Relaxed structures: P6/mmm TiB2(0001) on Fm-3m Cs2GeF6(111)

4 cells of TiB2(0001) on 1 of Cs2GeF6(111), with [2-1-10] along [10-1]; the film is strained by +3.2% and +3.2% in the plane and −0.4% along its normal. The learned potential PET-MAD placed the film on the substrate, for up to three pairs of terminations. DFT then relaxed up to 6 Å on each side of the interface, with the rest of the substrate held and the rest of the film rigid, and the same atoms of each slab alone.

The interface (32 B, 8 Cs, 24 F, 4 Ge and 16 Ti atoms), relaxed in r2SCAN+rVV10:
84
Lattice="6.248 0 0 -3.124 5.4109 0 0 0 46.08" pbc="T T F"
Cs 0.001 3.604 6.939
F 1.285 0.745 7.142
F 4.955 0.741 7.143
F 3.121 3.922 7.142
Ge 6.247 0 8.157
F -0.006 1.473 9.217
F -1.85 4.674 9.216
F 1.847 4.672 9.216
Cs 3.127 1.805 9.496
Cs 0 0 12.051
F 3.124 0.324 12.28
F 1.842 2.544 12.28
F 4.406 2.544 12.28
Ge 3.124 1.804 13.326
F 1.842 1.064 14.373
F 4.406 1.064 14.373
F 3.124 3.284 14.373
Cs 0 3.607 14.602
Cs 3.124 1.804 17.152
F 0 2.127 17.381
F -1.282 4.347 17.381
F 1.282 4.347 17.381
Ge 0 3.607 18.428
F -1.282 2.867 19.474
F 1.282 2.867 19.474
F 0 5.087 19.474
Cs 0 0 19.703
Cs 0.025 3.609 22.297
F 1.349 0.764 22.596
F 4.943 0.76 22.67
F 3.144 3.883 22.679
Ge 0.053 0.021 23.731
Cs 3.162 1.816 25.095
F -0.127 1.888 26.141
F 1.597 4.37 26.133
F -1.641 4.259 26.172
Ti 0.079 1.831 27.995
Ti -1.491 4.619 28
Ti 1.568 4.584 27.991
Ti 3.139 1.804 28.184
B 0.046 0.056 29.538
B -1.512 2.766 29.527
B 0.045 3.663 29.532
B 3.171 3.669 29.527
B 3.171 0.057 29.592
B 1.608 0.959 29.594
B 4.735 0.961 29.56
B 1.609 2.766 29.557
Ti 0.045 1.866 31.15
Ti 1.613 4.568 31.149
Ti 3.173 1.866 31.179
Ti -1.518 4.563 31.151
B 0.047 0.059 32.738
B 3.171 0.059 32.738
B 1.609 0.961 32.738
B 4.733 0.961 32.738
B -1.515 2.765 32.738
B 1.609 2.765 32.738
B 0.047 3.667 32.738
B 3.171 3.667 32.738
Ti 0.047 1.863 34.341
Ti 3.171 1.863 34.341
Ti -1.515 4.569 34.341
Ti 1.609 4.569 34.341
B 0.047 0.059 35.934
B 3.171 0.059 35.934
B 1.609 0.96 35.933
B 4.733 0.96 35.933
B -1.515 2.764 35.934
B 1.609 2.764 35.934
B 0.047 3.666 35.933
B 3.171 3.666 35.933
Ti 0.046 1.861 37.557
Ti 3.17 1.861 37.557
Ti -1.516 4.567 37.557
Ti 1.608 4.567 37.557
B 0.044 0.058 38.989
B 3.168 0.058 38.989
B 1.608 0.96 38.989
B 4.732 0.96 38.989
B -1.518 2.764 38.989
B 1.606 2.764 38.989
B 0.046 3.665 38.989
B 3.17 3.665 38.989

The strained slab of P6/mmm TiB2(0001) alone (32 B and 16 Ti atoms), relaxed in r2SCAN+rVV10:
48
Lattice="6.248 0 0 -3.124 5.4109 0 0 0 24" pbc="T T F"
Ti 0.046 1.849 6.56
Ti 3.17 1.849 6.56
Ti -1.516 4.555 6.56
Ti 1.608 4.555 6.56
B 0.046 0.045 8.048
B 3.17 0.045 8.048
B 1.608 0.947 8.048
B 4.732 0.947 8.048
B -1.516 2.751 8.048
B 1.608 2.751 8.048
B 0.046 3.653 8.048
B 3.17 3.653 8.048
Ti 0.046 1.849 9.651
Ti 3.17 1.849 9.651
Ti -1.516 4.555 9.651
Ti 1.608 4.555 9.651
B 0.046 0.045 11.236
B 3.17 0.045 11.236
B 1.608 0.947 11.236
B 4.732 0.947 11.236
B -1.516 2.751 11.236
B 1.608 2.751 11.236
B 0.046 3.653 11.236
B 3.17 3.653 11.236
Ti 0.046 1.849 12.84
Ti 3.17 1.849 12.84
Ti -1.516 4.555 12.84
Ti 1.608 4.555 12.84
B 0.045 0.045 14.432
B 3.169 0.045 14.432
B 1.607 0.947 14.432
B 4.731 0.947 14.432
B -1.517 2.75 14.432
B 1.607 2.75 14.432
B 0.045 3.652 14.432
B 3.169 3.652 14.432
Ti 0.045 1.847 16.055
Ti 3.168 1.847 16.055
Ti -1.518 4.553 16.055
Ti 1.607 4.553 16.055
B 0.043 0.044 17.488
B 3.167 0.044 17.488
B 1.607 0.946 17.488
B 4.731 0.946 17.488
B -1.52 2.75 17.488
B 1.605 2.75 17.488
B 0.045 3.651 17.488
B 3.169 3.651 17.488
